Relaxed structures: I-42d SiO2(110) on F-43m ZnSe(100)

5 cells of SiO2(110) on 8 of ZnSe(100), with [1-13] along [001]; the film is strained by +3.3% and −2.2% in the plane and +0.3% along its normal. The learned potential PET-MAD placed the film on the substrate, for up to three pairs of terminations. DFT then relaxed up to 6 Å on each side of the interface, with the rest of the substrate held and the rest of the film rigid, and the same atoms of each slab alone.

The strained slab of I-42d SiO2(110) alone (110 O and 55 Si atoms), relaxed in r2SCAN+rVV10:
165
Lattice="7.9828 7.9828 0 -7.9828 7.9828 0 0 0 33.6" pbc="T T F"
O 0.874 6.999 7.036
O -0.462 2.159 7.085
Si -0.705 2.766 8.451
Si 0.856 7.482 8.47
O 0.66 13.03 8.607
O -2.365 3.307 8.671
O -4.154 5.393 8.904
O -0.719 8.167 8.882
O -2.605 10.246 8.915
Si -3.758 3.854 8.978
O 0.077 4.09 9.023
O 6.783 7.171 9.002
O 1.802 8.753 8.955
Si -0.68 13.64 8.955
Si -2.116 8.746 9.072
O -3.335 7.832 9.48
O 3.038 10.971 9.496
O -1.909 12.749 9.516
O -0.597 1.74 9.777
O 1.047 6.455 9.756
Si -3.787 6.409 10.124
Si 2.502 9.541 10.117
Si -2.242 11.309 10.127
Si 0.805 4.922 10.158
Si 7.245 8.205 10.186
O 2.179 4.203 10.654
O -7.379 7.453 10.716
O -2.549 5.655 10.813
O 3.8 8.829 10.751
O -1.001 10.502 10.785
O -4.951 6.658 11.18
O -3.399 11.421 11.218
O 1.513 9.912 11.345
O 6.213 8.116 11.437
O -0.106 4.956 11.528
Si 3.241 4.113 11.845
Si -6.279 7.299 11.862
Si 4.879 8.852 11.945
Si 0.142 10.485 11.933
Si -1.447 5.66 12.005
O 3.551 5.59 12.429
O -1.282 7.214 12.429
O -6.005 8.77 12.439
O 5.127 10.393 12.418
O 0.301 12.001 12.443
O 2.787 3.171 13.086
O 1.24 14.332 13.082
O -2.037 4.815 13.24
O 4.351 8.002 13.211
O -0.366 9.566 13.154
Si -2.265 3.276 13.657
Si 4.121 6.469 13.657
Si -0.668 8.066 13.657
Si -5.458 9.662 13.657
Si 0.928 12.855 13.657
O -0.911 2.555 14.158
O 5.476 5.748 14.158
O 0.686 7.345 14.158
O -4.104 8.941 14.158
O 2.283 12.135 14.158
O 1.485 1.758 14.888
O -3.305 3.355 14.888
O 3.081 6.548 14.888
O -1.708 8.145 14.888
O -0.112 12.934 14.888
Si 0.13 2.478 15.389
Si 1.726 7.268 15.389
Si -3.063 8.864 15.389
Si 3.323 12.058 15.389
Si -1.467 13.654 15.389
O 0.357 3.993 15.898
O -4.433 5.589 15.898
O 6.743 7.186 15.898
O 1.953 8.783 15.898
O -2.836 10.379 15.898
O -0.439 1.597 16.614
O 1.158 6.387 16.614
O -3.632 7.983 16.614
O 2.755 11.176 16.614
O -2.035 12.773 16.614
Si 0.928 4.872 17.123
Si -3.861 6.469 17.123
Si 7.314 8.066 17.123
Si 2.525 9.662 17.123
Si -2.265 11.259 17.123
O 2.283 4.152 17.624
O -2.507 5.748 17.624
O -7.297 7.345 17.624
O 3.879 8.941 17.624
O -0.911 10.538 17.624
O -0.112 4.951 18.355
O -4.902 6.548 18.355
O 6.274 8.145 18.355
O 1.485 9.741 18.355
O -3.305 11.338 18.355
Si 3.323 4.075 18.855
Si -1.467 5.671 18.855
Si -6.256 7.268 18.855
Si 4.919 8.864 18.855
Si 0.13 10.461 18.855
O 3.55 5.589 19.364
O -1.24 7.186 19.364
O -6.029 8.783 19.364
O 5.146 10.379 19.364
O 0.357 11.976 19.364
O 2.755 3.194 20.081
O -2.035 4.79 20.081
O 4.351 7.983 20.081
O -0.439 9.58 20.081
O 1.158 14.37 20.081
Si -2.265 3.276 20.59
Si 4.121 6.469 20.59
Si -0.668 8.066 20.59
Si -5.458 9.662 20.59
Si 0.928 12.855 20.59
O -0.911 2.555 21.091
O 5.476 5.748 21.091
O 0.686 7.345 21.091
O -4.104 8.941 21.091
O 2.283 12.135 21.091
O 1.482 1.741 21.823
O -3.308 3.338 21.823
O 3.078 6.531 21.823
O -1.711 8.127 21.823
O -0.115 12.917 21.823
Si 0.127 2.465 22.322
Si 1.724 7.254 22.322
Si -3.066 8.851 22.322
Si 3.321 12.044 22.322
Si -1.469 13.641 22.322
O 0.387 3.96 22.863
O -4.402 5.557 22.863
O 6.773 7.153 22.863
O 1.984 8.75 22.863
O -2.806 10.346 22.863
O -0.475 1.589 23.536
O 1.121 6.379 23.536
O -3.669 7.975 23.536
O 2.718 11.168 23.536
O -2.072 12.765 23.536
Si 0.907 4.874 24.081
Si -3.883 6.47 24.081
Si 7.293 8.067 24.081
Si 2.503 9.663 24.081
Si -2.287 11.26 24.081
O 2.273 4.212 24.632
O -2.517 5.809 24.632
O -7.307 7.405 24.632
O 3.869 9.002 24.632
O -0.921 10.598 24.632
O -0.18 4.99 25.272
O -4.97 6.586 25.272
O 6.206 8.183 25.272
O 1.416 9.779 25.272
O -3.373 11.376 25.272
Si 3.521 4.53 25.596
Si -1.268 6.127 25.596
Si -6.058 7.723 25.596
Si 5.118 9.32 25.596
Si 0.328 10.916 25.596
O 3.652 5.731 26.501
O -1.137 7.328 26.501
O -5.927 8.924 26.501
O 5.249 10.521 26.501
O 0.459 12.117 26.501

The interface (110 O, 56 Se, 55 Si and 56 Zn atoms), relaxed in r2SCAN+rVV10:
277
Lattice="7.9828 7.9828 0 -7.9828 7.9828 0 0 0 51.2" pbc="T T F"
Zn 1.99 2.002 6.715
Zn -2.001 5.994 6.715
Zn 5.981 5.994 6.715
Zn 1.99 9.985 6.715
Se -0.246 1.996 6.839
Se -4.238 5.988 6.839
Se 0.238 5.988 6.834
Se 3.745 5.988 6.839
Se -3.754 9.979 6.834
Se -0.246 9.979 6.839
Se 4.229 9.979 6.834
Se 0.238 13.97 6.834
Zn -0.005 3.993 8.302
Zn 3.988 3.991 8.301
Zn -3.996 7.985 8.302
Zn -0.004 7.982 8.301
Zn 3.987 7.985 8.302
Zn 7.979 7.982 8.301
Zn -0.005 11.976 8.302
Zn 3.988 11.974 8.301
Se -2 4.002 9.73
Se 1.991 3.98 9.73
Se -5.991 7.994 9.73
Se -2.001 7.972 9.73
Se 1.992 7.994 9.73
Se 5.982 7.972 9.73
Se -2 11.985 9.73
Se 1.991 11.963 9.73
Zn -1.996 1.996 11.142
Zn 1.996 1.996 11.142
Zn -5.987 5.987 11.142
Zn -1.996 5.987 11.142
Zn 1.996 5.987 11.142
Zn 5.987 5.987 11.142
Zn -1.996 9.979 11.142
Zn 1.996 9.979 11.142
Se 0 1.996 12.553
Se -3.991 5.987 12.553
Se 0 5.987 12.553
Se 3.991 5.987 12.553
Se -3.991 9.979 12.553
Se 0 9.979 12.553
Se 3.991 9.979 12.553
Se 0 13.97 12.553
Zn 0 0 13.964
Zn -3.991 3.991 13.964
Zn 0 3.991 13.964
Zn 3.991 3.991 13.964
Zn -3.991 7.983 13.964
Zn 0 7.983 13.964
Zn 3.991 7.983 13.964
Zn 0 11.974 13.964
Se -1.996 3.991 15.375
Se 1.996 3.991 15.375
Se -5.987 7.983 15.375
Se -1.996 7.983 15.375
Se 1.996 7.983 15.375
Se 5.987 7.983 15.375
Se -1.996 11.974 15.375
Se 1.996 11.974 15.375
Zn -1.996 1.996 16.786
Zn 1.996 1.996 16.786
Zn -5.987 5.987 16.786
Zn -1.996 5.987 16.786
Zn 1.996 5.987 16.786
Zn 5.987 5.987 16.786
Zn -1.996 9.979 16.786
Zn 1.996 9.979 16.786
Se 0 1.996 18.198
Se -3.991 5.987 18.198
Se 0 5.987 18.198
Se 3.991 5.987 18.198
Se -3.991 9.979 18.198
Se 0 9.979 18.198
Se 3.991 9.979 18.198
Se 0 13.97 18.198
Zn 0.073 3.956 19.579
Zn -4.03 7.982 19.56
Zn 0.078 7.995 19.603
Zn 4.031 8.017 19.63
Zn -3.94 11.98 19.604
Zn -0.066 11.958 19.61
Zn 3.98 11.959 19.64
Zn 7.868 8.012 19.652
Se -2.007 8.212 20.848
Se -1.916 3.897 20.946
Se 2.05 3.866 21.049
Se -6.028 7.939 20.96
Se 2.063 7.921 21.033
Se 1.918 11.858 21.005
Se -2.017 11.979 21.086
Se 5.918 8.141 21.227
Zn -1.836 6.136 21.969
Zn -5.497 9.829 22.334
Zn 1.839 5.808 22.417
Zn 1.591 9.876 22.44
Zn 1.891 13.911 22.361
Zn -1.917 14.001 22.476
Zn -2.144 9.952 22.618
Zn -2.203 2.211 22.76
Se -3.839 5.493 23.235
Se 0.034 6.699 23.546
Se 0.025 14.429 23.841
Se 4.167 5.419 24.063
Se -4.038 9.745 24.139
Se 3.551 9.776 24.102
Se -0.186 9.966 24.089
Zn -0.146 12.224 24.297
Se -0.541 3.144 24.423
Zn -1.7 5.301 24.447
Zn -4.016 7.405 24.744
Zn 3.839 7.625 24.971
O -5.582 6.674 25.538
O -2.29 6.797 25.633
Si 3.015 10.456 26.306
O 2.475 11.966 26.256
Si 4.649 5.479 26.458
Si -0.236 3.722 26.627
O 4.195 6.981 26.712
Si 2.229 13.579 26.66
O -1.778 13.097 26.794
O 1.333 3.475 26.895
O -0.654 5.266 26.917
Si -1.335 6.772 26.914
O 1.959 9.392 26.9
O -0.16 7.888 26.995
O 4.433 10.149 27.001
O 3.781 4.333 27.186
O 0.728 13.606 27.289
O -1.055 2.745 27.598
O -4.661 5.871 27.811
Si 0.842 8.757 27.915
Si 2.425 3.969 27.983
Si -0.712 13.508 27.979
O -2.257 7.028 28.217
Si 5.468 10.444 28.211
O 6.714 6.894 28.628
O 1.786 5.25 28.708
Si -3.808 6.918 28.663
O -4.529 8.35 28.739
O 0.15 10.009 28.663
O -3.144 3.787 28.871
O 2.734 2.843 29.089
O 1.432 7.81 29.083
O -0.62 12.421 29.177
O 5.68 9.234 29.25
Si 1.782 6.412 29.817
Si 6.501 7.951 29.83
Si -4.639 9.536 29.833
Si 0.116 11.133 29.826
O -3.718 6.201 30.108
Si -3.048 4.729 30.171
O 0 0.275 30.403
O 3.26 6.534 30.433
O -3.156 9.803 30.407
O 1.629 11.446 30.363
O -1.479 4.845 30.462
O 0.763 6.014 31.012
O 5.617 7.399 31.067
O -5.581 9.085 31.067
O -0.767 10.64 31.09
O -3.884 4.032 31.333
Si -0.673 5.579 31.632
Si 4.117 7.176 31.632
Si -7.059 8.772 31.632
Si -2.269 10.369 31.632
Si 2.52 11.966 31.632
O 0.203 2.144 32.133
O -1.393 6.934 32.133
O 3.396 8.53 32.133
O -2.99 11.723 32.133
O 1.8 13.32 32.133
O -0.594 4.539 32.863
O 4.196 6.136 32.863
O -6.98 7.732 32.863
O -2.19 9.329 32.863
O 2.599 10.925 32.863
Si 0.126 3.184 33.364
Si -6.26 6.377 33.364
Si -1.47 7.974 33.364
Si 3.319 9.57 33.364
Si -3.067 12.764 33.364
O 1.641 3.411 33.873
O -4.746 6.604 33.873
O 0.044 8.201 33.873
O 4.834 9.797 33.873
O -1.552 12.991 33.873
O -0.755 2.616 34.59
O 4.035 4.212 34.59
O -2.352 7.406 34.59
O 2.438 9.002 34.59
O 0.841 13.792 34.59
Si -2.269 2.386 35.098
Si 2.52 3.983 35.098
Si -3.866 7.176 35.098
Si 0.924 8.772 35.098
Si -0.673 13.562 35.098
O -2.99 3.74 35.599
O 1.8 5.337 35.599
O 6.589 6.934 35.599
O -4.587 8.53 35.599
O 0.203 10.127 35.599
O 2.599 2.943 36.33
O -3.787 6.136 36.33
O 1.003 7.732 36.33
O 5.792 9.329 36.33
O -0.594 12.522 36.33
Si -3.067 4.781 36.831
Si 1.723 6.377 36.831
Si 6.512 7.974 36.831
Si -4.664 9.57 36.831
Si 0.126 11.167 36.831
O 0.044 0.218 37.34
O -1.552 5.008 37.34
O 3.237 6.604 37.34
O -3.149 9.797 37.34
O 1.641 11.394 37.34
O -3.948 4.212 38.056
O 0.842 5.809 38.056
O 5.631 7.406 38.056
O -5.545 9.002 38.056
O -0.755 10.599 38.056
Si -0.673 5.579 38.565
Si 4.117 7.176 38.565
Si -7.059 8.772 38.565
Si -2.269 10.369 38.565
Si 2.52 11.966 38.565
O 0.203 2.144 39.066
O -1.393 6.934 39.066
O 3.396 8.53 39.066
O -2.99 11.723 39.066
O 1.8 13.32 39.066
O -0.611 4.536 39.799
O 4.179 6.133 39.799
O -6.997 7.729 39.799
O -2.207 9.326 39.799
O 2.582 10.922 39.799
Si 0.112 3.182 40.298
Si -6.274 6.375 40.298
Si -1.484 7.972 40.298
Si 3.306 9.568 40.298
Si -3.081 12.761 40.298
O 1.608 3.442 40.838
O -4.778 6.635 40.838
O 0.011 8.231 40.838
O 4.801 9.828 40.838
O -1.585 13.021 40.838
O -0.763 2.579 41.511
O 4.027 4.176 41.511
O -2.36 7.369 41.511
O 2.43 8.965 41.511
O 0.834 13.755 41.511
Si -2.268 2.364 42.056
Si 2.522 3.961 42.056
Si -3.865 7.154 42.056
Si 0.925 8.751 42.056
Si -0.672 13.54 42.056
O -2.93 3.73 42.607
O 1.86 5.327 42.607
O 6.649 6.924 42.607
O -4.526 8.52 42.607
O 0.263 10.117 42.607
O 2.638 2.874 43.247
O -3.749 6.067 43.247
O 1.041 7.664 43.247
O 5.831 9.261 43.247
O -0.556 12.454 43.247
Si -2.611 4.979 43.571
Si 2.178 6.576 43.571
Si 6.968 8.172 43.571
Si -4.208 9.769 43.571
Si 0.582 11.366 43.571
O 0.186 0.32 44.476
O -1.411 5.11 44.476
O 3.379 6.707 44.476
O -3.007 9.9 44.476
O 1.782 11.496 44.476
